Relaxed structures from a DFT study of Mg on Zr's site in HfZrO4 (P-1)

They can include metastable forms and reference structures, such as a clean host or a free molecule. Learned potentials proposed many of the starting structures, and made any amorphous part.

A periodic cell (Hf12MgO48Zr11, charge -2), relaxed in HSE06:
72
Lattice="-6.0065 5.1987 -5.2178 -6.0416 -5.2094 -5.2139 -3.3502 0.0228 10.493" pbc="T T T"
O -8.496 -0.904 -7.037
Mg -10.201 0.17 -6.771
Hf -7.372 -2.364 -6.312
Hf -7.409 2.785 -6.279
O -9.085 1.744 -5.988
O -10.94 -1.274 -5.277
O -6.258 -3.954 -5.109
O -6.254 1.26 -5.082
O -11.463 1.335 -4.995
O -8.098 -1.745 -4.391
O -8.088 3.482 -4.391
Hf -9.849 -2.79 -4.123
Hf -9.807 2.349 -4.148
Zr -12.028 -0.2 -3.697
Zr -6.913 -0.241 -3.674
O -8.618 0.867 -3.369
O -5.32 -1.351 -2.713
O -10.467 -1.338 -2.68
O -5.367 3.813 -2.734
O -5.874 -3.851 -2.508
O -5.811 1.327 -2.463
O -10.924 1.331 -2.429
O -12.792 -0.868 -1.77
O -7.636 -0.894 -1.776
O -2.518 -0.863 -1.808
O -7.654 4.335 -1.775
Zr -14.513 0.226 -1.474
Zr -9.342 0.226 -1.464
Zr -4.24 0.226 -1.501
Hf -6.425 -2.447 -1.07
Hf -6.417 2.867 -1.061
O -8.209 -3.463 -0.777
O -8.155 1.735 -0.761
O -3.051 1.732 -0.794
O -10.042 -1.26 -0.072
O -4.898 -1.253 -0.102
O -5.366 1.271 0.142
O -10.478 1.29 0.168
O -12.359 -1.731 0.844
O -7.23 -1.705 0.832
O -7.219 3.505 0.831
Hf -8.939 -2.8 1.124
Hf -8.921 2.4 1.127
Zr -6.029 -0.226 1.538
Zr -11.21 -0.205 1.614
Zr -0.857 -0.201 1.554
O -7.777 -4.32 1.842
O -12.857 0.902 1.812
O -7.734 0.897 1.85
O -2.629 0.877 1.817
O -9.534 -1.334 2.539
O -4.467 -1.345 2.512
O -9.578 3.881 2.521
O -10.084 -3.836 2.771
O -10.037 1.365 2.79
O -4.933 1.368 2.753
O -6.754 -0.858 3.456
Zr -3.348 0.24 3.711
Zr -8.482 0.233 3.753
Hf -5.578 -2.383 4.172
Hf -5.571 2.843 4.171
O -7.313 -3.45 4.442
O -7.292 1.743 4.458
O -4.012 -1.25 5.127
O -9.123 3.947 5.148
O -9.144 -1.246 5.165
O -4.478 1.285 5.369
O -6.325 -1.708 6.064
Hf -8.048 -2.843 6.391
Hf -8.053 2.416 6.369
Zr -5.144 -0.204 6.777
O -6.858 0.899 7.078

A periodic cell (Hf12MgO48Zr11, charge +2), relaxed in HSE06:
72
Lattice="-6.0065 5.1987 -5.2178 -6.0416 -5.2094 -5.2139 -3.3502 0.0228 10.493" pbc="T T T"
O -8.591 -0.726 -7.092
O -9.178 2.06 -7.083
Mg -10.471 -0.085 -6.659
Hf -7.502 -2.336 -6.353
O -11.003 -1.371 -5.25
O -6.386 -3.933 -5.177
O -11.177 1.271 -5.1
O -6.258 1.293 -5.086
O -8.151 3.337 -4.565
O -8.145 -1.734 -4.445
Hf -4.978 -2.77 -4.187
Hf -9.873 -2.826 -4.107
Hf -9.89 2.439 -3.971
Zr -12.023 -0.244 -3.674
Zr -6.984 -0.201 -3.666
O -8.668 0.886 -3.418
O -10.474 -1.35 -2.678
O -5.388 -1.355 -2.704
O -5.396 3.786 -2.716
O -5.77 -3.937 -2.61
O -5.816 1.29 -2.465
O -10.949 1.336 -2.392
O -7.726 4.215 -1.875
O -7.674 -0.951 -1.803
O -12.804 -0.921 -1.805
O -2.494 -0.911 -1.804
Zr -9.347 0.176 -1.466
Zr -4.273 0.187 -1.493
Zr -14.473 0.263 -1.472
Hf -6.402 -2.46 -1.077
Hf -6.477 2.791 -1.065
O -3.119 1.751 -0.847
O -8.094 -3.587 -0.733
O -8.18 1.672 -0.731
O -10.006 -1.299 -0.06
O -4.856 -1.313 -0.088
O -5.383 1.208 0.149
O -10.486 1.241 0.212
O -7.184 -1.727 0.794
O -7.279 3.561 0.785
O -12.371 -1.619 0.866
Hf -8.891 -2.833 1.107
Hf -8.893 2.385 1.13
Zr -0.93 -0.256 1.532
Zr -11.036 -0.263 1.602
Zr -6.042 -0.228 1.561
O -2.636 0.843 1.814
O -7.661 -4.218 1.949
O -7.7 0.89 1.899
O -12.487 1.762 2.186
O -9.578 -1.337 2.532
O -4.498 -1.351 2.579
O -9.519 3.903 2.56
O -10.066 -3.837 2.743
O -4.924 1.344 2.78
O -9.97 1.374 2.805
O -6.806 -0.971 3.531
Zr -3.351 0.216 3.735
Zr -8.434 0.246 3.789
Hf -5.591 -2.452 4.244
Hf -5.566 2.838 4.178
Hf -10.49 2.888 4.171
O -7.267 1.734 4.52
O -7.235 -3.642 4.754
O -4.091 -1.286 5.184
O -9.204 -1.248 5.159
O -9.085 3.983 5.183
O -4.432 1.278 5.375
O -6.389 -1.789 6.201
Hf -8.015 2.399 6.418
Zr -5.1 -0.163 6.818
O -6.836 0.867 7.085

A periodic cell (Hf12MgO48Zr11, charge -1, net moment 1 μB), relaxed in HSE06:
72
Lattice="-6.0065 5.1987 -5.2178 -6.0416 -5.2094 -5.2139 -3.3502 0.0228 10.493" pbc="T T T"
O -8.495 -0.887 -7.011
Mg -10.264 0.064 -6.836
Hf -7.372 -2.363 -6.308
O -9.039 1.64 -6.016
O -10.948 -1.28 -5.291
O -6.254 -3.945 -5.104
O -6.263 1.28 -5.087
O -11.412 1.358 -4.99
O -8.096 -1.751 -4.388
O -8.092 3.474 -4.433
Hf -9.847 -2.789 -4.127
Hf -9.843 2.403 -4.055
Zr -12.023 -0.196 -3.704
Zr -6.91 -0.244 -3.675
O -8.631 0.879 -3.431
O -5.322 -1.359 -2.699
O -10.466 -1.326 -2.692
O -5.378 3.808 -2.738
O -5.876 -3.863 -2.494
O -5.801 1.318 -2.466
O -10.911 1.355 -2.418
O -2.546 -0.959 -1.816
O -12.78 -0.861 -1.78
O -7.643 -0.885 -1.787
O -7.666 4.323 -1.789
Zr -9.348 0.217 -1.466
Zr -4.238 0.221 -1.496
Zr -14.477 0.263 -1.477
Hf -6.434 -2.442 -1.068
Hf -6.428 2.856 -1.068
O -8.199 -3.465 -0.765
O -8.161 1.73 -0.769
O -3.04 1.714 -0.792
O -10.042 -1.252 -0.078
O -4.867 -1.279 -0.098
O -5.365 1.259 0.138
O -10.477 1.296 0.182
O -7.227 -1.686 0.821
O -7.222 3.521 0.816
O -12.357 -1.713 0.856
Hf -8.941 -2.786 1.126
Hf -8.908 2.403 1.12
Zr -6.036 -0.21 1.547
Zr -11.206 -0.192 1.626
Zr -0.881 -0.193 1.553
O -2.635 0.879 1.823
O -7.751 -4.283 1.851
O -12.849 0.936 1.86
O -7.726 0.909 1.854
O -9.542 -1.322 2.542
O -4.464 -1.332 2.531
O -9.557 3.893 2.541
O -10.071 -3.836 2.776
O -10.02 1.391 2.796
O -4.93 1.38 2.76
O -6.755 -0.859 3.455
Zr -3.345 0.254 3.723
Zr -8.47 0.231 3.757
Hf -5.577 -2.368 4.197
Hf -10.602 2.889 4.196
Hf -5.572 2.852 4.174
O -7.296 -3.445 4.47
O -7.292 1.747 4.473
O -4.009 -1.24 5.144
O -9.097 3.964 5.147
O -9.143 -1.234 5.173
O -4.476 1.295 5.375
O -6.329 -1.687 6.064
Hf -8.052 -2.835 6.399
Hf -8.026 2.407 6.385
Zr -5.134 -0.198 6.779
O -6.838 0.899 7.099

A periodic cell (Hf12MgO48Zr11, charge +1, net moment 1 μB), relaxed in HSE06:
72
Lattice="-6.0065 5.1987 -5.2178 -6.0416 -5.2094 -5.2139 -3.3502 0.0228 10.493" pbc="T T T"
O -8.574 -0.837 -7.075
O -9.187 1.8 -6.975
Mg -10.444 -0.077 -6.676
Hf -7.453 -2.365 -6.325
O -10.992 -1.356 -5.256
O -6.323 -3.93 -5.142
O -11.225 1.284 -5.07
O -6.264 1.285 -5.093
O -8.165 3.345 -4.557
O -8.132 -1.735 -4.419
Hf -4.868 -2.751 -4.151
Hf -9.863 -2.817 -4.107
Hf -9.9 2.438 -3.969
Zr -12.022 -0.234 -3.678
Zr -6.972 -0.207 -3.668
O -8.669 0.885 -3.423
O -10.478 -1.34 -2.674
O -5.366 -1.34 -2.692
O -5.389 3.813 -2.728
O -5.813 -3.91 -2.586
O -5.817 1.307 -2.468
O -10.944 1.345 -2.383
O -7.717 4.232 -1.873
O -12.82 -0.933 -1.82
O -7.672 -0.936 -1.803
O -2.498 -0.89 -1.815
Zr -9.354 0.191 -1.465
Zr -4.245 0.205 -1.491
Zr -14.48 0.262 -1.467
Hf -6.406 -2.454 -1.08
Hf -6.469 2.808 -1.071
O -3.083 1.73 -0.794
O -8.111 -3.571 -0.732
O -8.171 1.684 -0.741
O -10.019 -1.288 -0.06
O -4.858 -1.31 -0.088
O -5.378 1.226 0.145
O -10.483 1.255 0.222
O -7.202 -1.711 0.777
O -12.398 -1.594 0.839
O -7.275 3.567 0.776
Hf -8.9 -2.83 1.116
Hf -8.9 2.395 1.126
Zr -6.051 -0.226 1.546
Zr -0.924 -0.235 1.523
Zr -11.057 -0.264 1.617
O -2.636 0.849 1.817
O -7.664 -4.216 1.944
O -7.696 0.917 1.891
O -12.543 1.443 2.262
O -9.561 -1.329 2.531
O -9.544 3.895 2.54
O -4.494 -1.336 2.568
O -10.049 -3.828 2.761
O -9.964 1.37 2.807
O -4.922 1.355 2.776
O -6.818 -0.968 3.441
Zr -3.349 0.226 3.735
Zr -8.433 0.24 3.783
Hf -10.553 2.892 4.144
Hf -5.569 2.844 4.178
Hf -5.61 -2.399 4.26
O -7.255 1.716 4.523
O -7.217 -3.645 4.73
O -9.175 -1.258 5.171
O -4.055 -1.277 5.16
O -9.117 3.973 5.157
O -4.442 1.288 5.377
O -6.416 -1.648 6.071
Hf -8.033 2.405 6.402
Zr -5.15 -0.186 6.789
O -6.825 0.945 7.123

A periodic cell (Hf12MgO48Zr11), relaxed in DD-RSH-CAM:
72
Lattice="-6.0065 5.1987 -5.2178 -6.0416 -5.2094 -5.2139 -3.3502 0.0228 10.493" pbc="T T T"
O -8.556 -0.972 -7.104
O -9.14 1.654 -6.825
Mg -10.339 -0.028 -6.735
Hf -7.406 -2.389 -6.305
O -10.985 -1.325 -5.282
O -6.263 -3.945 -5.101
O -6.259 1.264 -5.098
O -11.294 1.325 -5.009
O -8.184 3.351 -4.568
O -8.131 -1.721 -4.423
Hf -9.853 -2.805 -4.112
Hf -4.777 -2.788 -4.078
Hf -9.905 2.436 -3.978
Zr -12.032 -0.22 -3.688
Zr -6.961 -0.217 -3.676
O -8.66 0.894 -3.413
O -5.406 3.825 -2.756
O -10.499 -1.33 -2.686
O -5.361 -1.329 -2.693
O -5.849 -3.884 -2.557
O -5.808 1.325 -2.469
O -10.925 1.349 -2.371
O -7.727 4.227 -1.892
O -12.841 -0.951 -1.844
O -7.677 -0.936 -1.818
O -2.515 -0.85 -1.843
Zr -9.347 0.204 -1.462
Zr -4.235 0.23 -1.493
Zr -14.477 0.241 -1.448
Hf -6.409 -2.45 -1.078
Hf -6.46 2.834 -1.077
O -8.121 -3.564 -0.715
O -8.149 1.677 -0.73
O -3.043 1.698 -0.745
O -10.042 -1.276 -0.071
O -4.883 -1.286 -0.091
O -10.462 1.275 0.221
O -5.363 1.253 0.151
O -7.229 -1.679 0.767
O -12.43 -1.575 0.795
O -7.276 3.587 0.752
Hf -8.901 -2.815 1.129
Hf -8.898 2.392 1.124
Zr -6.056 -0.217 1.541
Zr -0.923 -0.233 1.513
Zr -11.117 -0.252 1.643
O -2.626 0.867 1.835
O -7.672 0.946 1.907
O -7.671 -4.211 1.959
O -12.592 1.286 2.265
O -9.563 -1.319 2.522
O -4.505 -1.333 2.548
O -9.59 3.877 2.52
O -10.022 -3.836 2.789
O -9.949 1.35 2.795
O -4.903 1.359 2.786
O -6.823 -0.972 3.412
Zr -3.339 0.235 3.733
Zr -8.442 0.231 3.783
Hf -10.671 2.855 4.09
Hf -5.574 2.852 4.179
Hf -5.609 -2.39 4.256
O -7.242 1.692 4.534
O -7.201 -3.646 4.73
O -4.053 -1.261 5.135
O -9.17 3.95 5.127
O -9.157 -1.278 5.179
O -4.438 1.304 5.395
O -6.407 -1.606 6.038
Hf -8.052 2.413 6.374
Zr -5.161 -0.17 6.779
O -6.819 0.988 7.138

A periodic cell (Hf12MgO48Zr11, charge -2), relaxed in DD-RSH-CAM:
72
Lattice="-6.0065 5.1987 -5.2178 -6.0416 -5.2094 -5.2139 -3.3502 0.0228 10.493" pbc="T T T"
O -8.513 -0.93 -7.062
Mg -10.193 0.173 -6.77
Hf -7.379 -2.365 -6.315
Hf -7.411 2.787 -6.279
O -9.069 1.727 -5.963
O -10.953 -1.279 -5.283
O -6.244 -3.953 -5.1
O -6.241 1.261 -5.073
O -11.455 1.343 -4.98
O -8.112 -1.724 -4.414
O -8.102 3.508 -4.415
Hf -9.844 -2.79 -4.123
Hf -9.802 2.35 -4.146
Zr -12.035 -0.2 -3.699
Zr -6.921 -0.242 -3.675
O -8.602 0.89 -3.345
O -10.485 -1.336 -2.69
O -5.337 -1.347 -2.722
O -5.387 3.809 -2.746
O -5.859 -3.854 -2.5
O -5.795 1.323 -2.455
O -10.909 1.328 -2.419
O -12.808 -0.892 -1.795
O -7.653 -0.918 -1.801
O -2.535 -0.887 -1.833
O -7.671 4.312 -1.799
Zr -14.506 0.226 -1.473
Zr -9.336 0.226 -1.465
Zr -4.234 0.226 -1.501
Hf -6.429 -2.45 -1.072
Hf -6.422 2.868 -1.062
O -8.196 -3.486 -0.752
O -3.037 1.708 -0.77
O -8.141 1.712 -0.737
O -10.054 -1.263 -0.083
O -4.911 -1.255 -0.113
O -10.464 1.293 0.177
O -5.353 1.272 0.152
O -12.374 -1.707 0.819
O -7.244 -1.683 0.807
O -7.235 3.529 0.806
Hf -8.934 -2.798 1.126
Hf -8.916 2.399 1.128
Zr -6.035 -0.227 1.537
Zr -11.218 -0.205 1.614
Zr -0.862 -0.199 1.556
O -12.837 0.929 1.838
O -2.613 0.901 1.843
O -7.76 -4.296 1.867
O -7.718 0.92 1.873
O -9.551 -1.33 2.53
O -4.484 -1.341 2.504
O -9.593 3.885 2.51
O -10.067 -3.84 2.78
O -10.02 1.362 2.8
O -4.917 1.364 2.763
O -6.771 -0.882 3.431
Zr -3.341 0.24 3.712
Zr -8.475 0.232 3.753
Hf -5.582 -2.383 4.171
Hf -5.576 2.843 4.17
O -7.299 -3.474 4.466
O -7.277 1.719 4.481
O -4.025 -1.252 5.117
O -9.135 3.944 5.138
O -9.158 -1.248 5.154
O -4.466 1.288 5.38
O -6.339 -1.684 6.04
Hf -8.041 -2.845 6.395
Hf -8.047 2.416 6.368
Zr -5.15 -0.205 6.777
O -6.841 0.923 7.101

A periodic cell (Hf12MgO48Zr11, charge -1, net moment 1 μB), relaxed in DD-RSH-CAM:
72
Lattice="-6.0065 5.1987 -5.2178 -6.0416 -5.2094 -5.2139 -3.3502 0.0228 10.493" pbc="T T T"
O -8.521 -0.943 -7.06
Mg -10.261 0.032 -6.852
Hf -7.377 -2.372 -6.308
O -9.037 1.604 -5.987
O -10.967 -1.288 -5.303
O -6.238 -3.953 -5.092
O -6.26 1.278 -5.081
O -11.414 1.37 -4.966
O -8.109 3.492 -4.462
O -8.116 -1.729 -4.417
Hf -9.847 -2.792 -4.123
Hf -9.848 2.406 -4.048
Zr -12.03 -0.201 -3.709
Zr -6.923 -0.245 -3.679
O -8.623 0.899 -3.415
O -5.404 3.795 -2.758
O -5.343 -1.356 -2.713
O -10.485 -1.325 -2.703
O -5.873 -3.869 -2.491
O -5.786 1.308 -2.457
O -10.899 1.355 -2.407
O -2.558 -0.979 -1.841
O -12.8 -0.885 -1.807
O -7.661 -0.911 -1.814
O -7.688 4.296 -1.814
Zr -9.345 0.212 -1.471
Zr -4.233 0.211 -1.494
Zr -14.47 0.264 -1.477
Hf -6.434 -2.447 -1.07
Hf -6.44 2.85 -1.072
O -3.026 1.682 -0.763
O -8.185 -3.49 -0.742
O -8.155 1.704 -0.749
O -10.057 -1.26 -0.091
O -4.881 -1.281 -0.104
O -5.355 1.262 0.145
O -10.467 1.295 0.184
O -12.381 -1.692 0.821
O -7.242 -1.667 0.797
O -7.238 3.538 0.792
Hf -8.936 -2.787 1.126
Hf -8.91 2.397 1.118
Zr -6.049 -0.21 1.541
Zr -11.216 -0.197 1.618
Zr -0.893 -0.197 1.554
O -7.737 -4.266 1.874
O -7.716 0.927 1.875
O -2.622 0.902 1.85
O -12.832 0.953 1.891
O -9.558 -1.32 2.529
O -4.485 -1.328 2.525
O -9.572 3.896 2.531
O -10.057 -3.842 2.786
O -10.012 1.384 2.803
O -4.918 1.37 2.767
O -6.779 -0.883 3.428
Zr -3.343 0.254 3.727
Zr -8.476 0.228 3.755
Hf -5.587 -2.367 4.2
Hf -5.579 2.847 4.165
Hf -10.609 2.886 4.188
O -7.28 -3.474 4.497
O -7.28 1.718 4.493
O -4.025 -1.244 5.136
O -9.11 3.958 5.132
O -9.161 -1.241 5.161
O -4.466 1.295 5.386
O -6.348 -1.667 6.042
Hf -8.048 -2.842 6.409
Hf -8.029 2.395 6.38
Zr -5.142 -0.204 6.779
O -6.821 0.921 7.124

A periodic cell (Hf12MgO48Zr11, charge +2), relaxed in DD-RSH-CAM:
72
Lattice="-6.0065 5.1987 -5.2178 -6.0416 -5.2094 -5.2139 -3.3502 0.0228 10.493" pbc="T T T"
O -8.585 -0.763 -7.13
O -9.15 1.995 -7.07
Mg -10.442 -0.067 -6.682
Hf -7.507 -2.32 -6.349
O -11.017 -1.352 -5.26
O -6.401 -3.95 -5.174
O -11.215 1.285 -5.082
O -6.256 1.286 -5.105
O -8.167 3.314 -4.567
O -8.138 -1.725 -4.447
Hf -5.043 -2.812 -4.163
Hf -9.865 -2.811 -4.118
Hf -9.9 2.435 -3.981
Zr -12.04 -0.246 -3.688
Zr -6.969 -0.186 -3.661
O -8.668 0.882 -3.408
O -5.404 -1.372 -2.703
O -10.496 -1.35 -2.687
O -5.418 3.79 -2.726
O -5.797 -3.958 -2.609
O -5.792 1.29 -2.473
O -10.941 1.335 -2.397
O -7.754 4.199 -1.886
O -12.803 -0.908 -1.804
O -7.677 -0.947 -1.81
O -2.376 -0.697 -1.722
Zr -14.467 0.236 -1.458
Zr -9.333 0.169 -1.478
Zr -4.219 0.182 -1.496
Hf -6.39 -2.458 -1.072
Hf -6.469 2.793 -1.076
O -3.147 1.809 -0.863
O -8.092 -3.584 -0.729
O -8.175 1.669 -0.725
O -10.008 -1.288 -0.063
O -4.848 -1.306 -0.099
O -10.485 1.243 0.195
O -5.368 1.213 0.159
O -7.17 -1.707 0.791
O -7.298 3.57 0.767
O -12.37 -1.631 0.854
Hf -8.861 -2.813 1.104
Hf -8.898 2.381 1.128
Zr -0.962 -0.288 1.518
Zr -11.026 -0.27 1.592
Zr -6.031 -0.205 1.562
O -2.65 0.84 1.814
O -7.687 0.896 1.909
O -7.668 -4.223 1.957
O -12.432 1.864 2.044
O -9.571 -1.331 2.53
O -4.518 -1.359 2.57
O -9.524 3.89 2.551
O -10.041 -3.821 2.733
O -4.915 1.339 2.793
O -9.957 1.366 2.779
O -6.799 -0.969 3.587
Zr -3.352 0.221 3.737
Zr -8.431 0.248 3.793
Hf -10.58 2.891 4.122
Hf -5.584 -2.491 4.202
Hf -5.57 2.837 4.182
O -7.27 1.745 4.507
O -7.273 -3.596 4.743
O -9.201 -1.256 5.175
O -4.194 -1.269 5.199
O -9.115 3.967 5.175
O -4.407 1.307 5.383
Hf -8.032 2.402 6.392
O -6.302 -2.094 6.524
Zr -5.052 -0.073 6.878
O -6.864 0.793 7.021

A periodic cell (Hf12MgO48Zr11, charge +1, net moment 1 μB), relaxed in DD-RSH-CAM:
72
Lattice="-6.0065 5.1987 -5.2178 -6.0416 -5.2094 -5.2139 -3.3502 0.0228 10.493" pbc="T T T"
O -8.584 -0.863 -7.102
O -9.183 1.766 -6.992
Mg -10.454 -0.105 -6.685
Hf -7.456 -2.368 -6.325
O -11.006 -1.361 -5.261
O -6.314 -3.924 -5.137
O -11.22 1.287 -5.057
O -6.251 1.289 -5.084
O -8.171 3.355 -4.568
O -8.142 -1.715 -4.436
Hf -4.866 -2.739 -4.157
Hf -9.859 -2.815 -4.106
Hf -9.897 2.443 -3.961
Zr -12.028 -0.237 -3.679
Zr -6.978 -0.205 -3.663
O -8.656 0.901 -3.404
O -10.491 -1.332 -2.682
O -5.378 -1.34 -2.696
O -5.403 3.809 -2.734
O -5.801 -3.912 -2.586
O -5.803 1.301 -2.459
O -10.928 1.351 -2.374
O -7.725 4.225 -1.883
O -12.826 -0.936 -1.831
O -7.682 -0.945 -1.817
O -2.506 -0.901 -1.83
Zr -9.354 0.192 -1.465
Zr -4.237 0.202 -1.487
Zr -14.473 0.266 -1.466
Hf -6.409 -2.453 -1.079
Hf -6.479 2.803 -1.071
O -3.072 1.714 -0.773
O -8.102 -3.583 -0.716
O -8.165 1.669 -0.723
O -10.029 -1.289 -0.066
O -4.869 -1.314 -0.092
O -5.365 1.224 0.153
O -10.476 1.254 0.23
O -7.211 -1.698 0.763
O -12.399 -1.593 0.822
O -7.282 3.573 0.766
Hf -8.895 -2.834 1.118
Hf -8.9 2.396 1.131
Zr -6.059 -0.223 1.543
Zr -0.924 -0.228 1.529
Zr -11.055 -0.274 1.611
O -2.621 0.866 1.838
O -7.688 0.929 1.907
O -7.655 -4.209 1.956
O -12.536 1.438 2.261
O -9.569 -1.327 2.523
O -9.556 3.899 2.538
O -4.506 -1.326 2.561
O -10.034 -3.831 2.766
O -9.954 1.37 2.816
O -4.906 1.356 2.782
O -6.826 -0.971 3.423
Zr -3.344 0.226 3.737
Zr -8.43 0.243 3.784
Hf -10.55 2.901 4.146
Hf -5.574 2.844 4.174
Hf -5.616 -2.393 4.262
O -7.249 1.706 4.537
O -7.218 -3.64 4.73
O -9.185 -1.256 5.168
O -4.063 -1.279 5.157
O -9.128 3.979 5.151
O -4.43 1.286 5.382
O -6.425 -1.63 6.053
Hf -8.027 2.403 6.405
Zr -5.158 -0.188 6.789
O -6.814 0.959 7.143

A periodic cell (Hf12MgO48Zr11, charge +2), relaxed in HSE06:
72
Lattice="-6.0065 5.1987 -5.2178 -6.0416 -5.2094 -5.2139 -3.3502 0.0228 10.493" pbc="T T T"
O -8.571 -0.753 -7.113
O -9.18 1.955 -7.034
Mg -10.418 -0.02 -6.676
Hf -7.504 -2.318 -6.349
O -10.997 -1.338 -5.259
O -6.408 -3.957 -5.18
O -11.22 1.289 -5.091
O -6.272 1.287 -5.11
O -8.162 3.308 -4.554
O -8.122 -1.749 -4.427
Hf -5.046 -2.809 -4.167
Hf -9.868 -2.808 -4.12
Hf -9.901 2.435 -3.987
Zr -12.03 -0.241 -3.688
Zr -6.964 -0.184 -3.665
O -8.682 0.866 -3.433
O -10.481 -1.353 -2.68
O -5.383 -1.367 -2.701
O -5.395 3.803 -2.724
O -5.817 -3.942 -2.611
O -5.803 1.305 -2.484
O -10.958 1.336 -2.407
O -7.741 4.216 -1.868
O -12.789 -0.891 -1.786
O -7.66 -0.928 -1.79
O -2.378 -0.696 -1.712
Zr -14.474 0.232 -1.461
Zr -9.333 0.172 -1.477
Zr -4.228 0.182 -1.498
Hf -6.389 -2.456 -1.076
Hf -6.453 2.805 -1.075
O -3.158 1.826 -0.887
O -8.187 1.699 -0.751
O -8.103 -3.566 -0.749
O -9.994 -1.291 -0.061
O -4.839 -1.301 -0.092
O -5.381 1.219 0.149
O -10.489 1.236 0.185
O -7.157 -1.729 0.809
O -7.282 3.554 0.786
O -12.365 -1.637 0.867
Hf -8.867 -2.813 1.101
Hf -8.899 2.383 1.123
Zr -0.96 -0.286 1.518
Zr -11.023 -0.267 1.595
Zr -6.028 -0.205 1.565
O -2.669 0.822 1.791
O -7.684 -4.242 1.936
O -7.702 0.88 1.886
O -12.437 1.817 2.069
O -9.556 -1.333 2.534
O -4.504 -1.364 2.581
O -9.515 3.888 2.557
O -10.056 -3.813 2.732
O -4.931 1.342 2.782
O -9.969 1.369 2.775
O -6.788 -0.96 3.602
Zr -3.36 0.221 3.733
Zr -8.434 0.251 3.793
Hf -10.584 2.883 4.129
Hf -5.584 -2.494 4.208
Hf -5.564 2.839 4.18
O -7.279 1.764 4.489
O -7.279 -3.584 4.733
O -9.19 -1.251 5.175
O -4.192 -1.272 5.21
O -9.109 3.96 5.178
O -4.421 1.305 5.376
Hf -8.035 2.408 6.39
O -6.284 -2.142 6.551
Zr -5.055 -0.075 6.879
O -6.881 0.77 6.991

A periodic cell (Hf12MgO48Zr11, charge +2), relaxed in DD-RSH-CAM:
72
Lattice="-6.0065 5.1987 -5.2178 -6.0416 -5.2094 -5.2139 -3.3502 0.0228 10.493" pbc="T T T"
O -8.603 -0.797 -7.103
O -9.183 1.822 -7.026
Mg -10.479 -0.107 -6.678
Hf -7.49 -2.33 -6.332
O -11.015 -1.38 -5.258
O -6.364 -3.954 -5.153
O -11.205 1.273 -5.075
O -6.249 1.283 -5.093
O -8.166 3.341 -4.588
O -8.146 -1.723 -4.441
Hf -9.86 -2.822 -4.106
Hf -4.99 -2.818 -4.147
Hf -9.89 2.431 -3.981
Zr -12.031 -0.246 -3.686
Zr -6.966 -0.205 -3.662
O -8.646 0.897 -3.404
O -5.391 -1.378 -2.696
O -10.492 -1.348 -2.684
O -5.428 3.777 -2.729
O -5.81 -3.953 -2.586
O -5.786 1.277 -2.463
O -10.927 1.334 -2.393
O -2.486 -0.909 -1.866
O -7.752 4.187 -1.888
O -7.681 -0.955 -1.815
O -12.81 -0.928 -1.825
Zr -9.336 0.175 -1.472
Zr -4.227 0.181 -1.499
Zr -14.439 0.26 -1.453
Hf -6.4 -2.458 -1.071
Hf -6.476 2.779 -1.069
O -3.088 1.727 -0.805
O -8.089 -3.587 -0.706
O -8.17 1.655 -0.711
O -10.021 -1.269 -0.06
O -4.853 -1.318 -0.098
O -5.363 1.21 0.161
O -10.497 1.284 0.221
O -7.185 -1.692 0.781
O -12.389 -1.597 0.836
O -7.294 3.576 0.759
Hf -8.866 -2.796 1.119
Hf -8.894 2.391 1.133
Zr -0.955 -0.279 1.529
Zr -11.068 -0.247 1.602
Zr -6.038 -0.204 1.561
O -2.631 0.85 1.84
O -7.686 0.913 1.917
O -7.648 -4.193 1.973
O -12.516 1.614 2.197
O -9.593 -1.315 2.53
O -9.518 3.916 2.548
O -4.512 -1.357 2.563
O -10.029 -3.821 2.763
O -4.908 1.34 2.795
O -9.957 1.378 2.804
O -6.816 -0.978 3.524
Zr -3.338 0.226 3.743
Zr -8.437 0.247 3.793
Hf -10.527 2.902 4.133
Hf -5.576 -2.445 4.199
Hf -5.567 2.843 4.181
O -7.251 1.722 4.526
O -7.222 -3.631 4.776
O -9.193 -1.268 5.174
O -4.125 -1.265 5.186
O -9.111 3.97 5.162
O -4.403 1.323 5.388
O -6.5 -1.596 6.073
Hf -8.02 2.399 6.399
Zr -5.047 -0.067 6.842
O -6.801 0.921 7.103
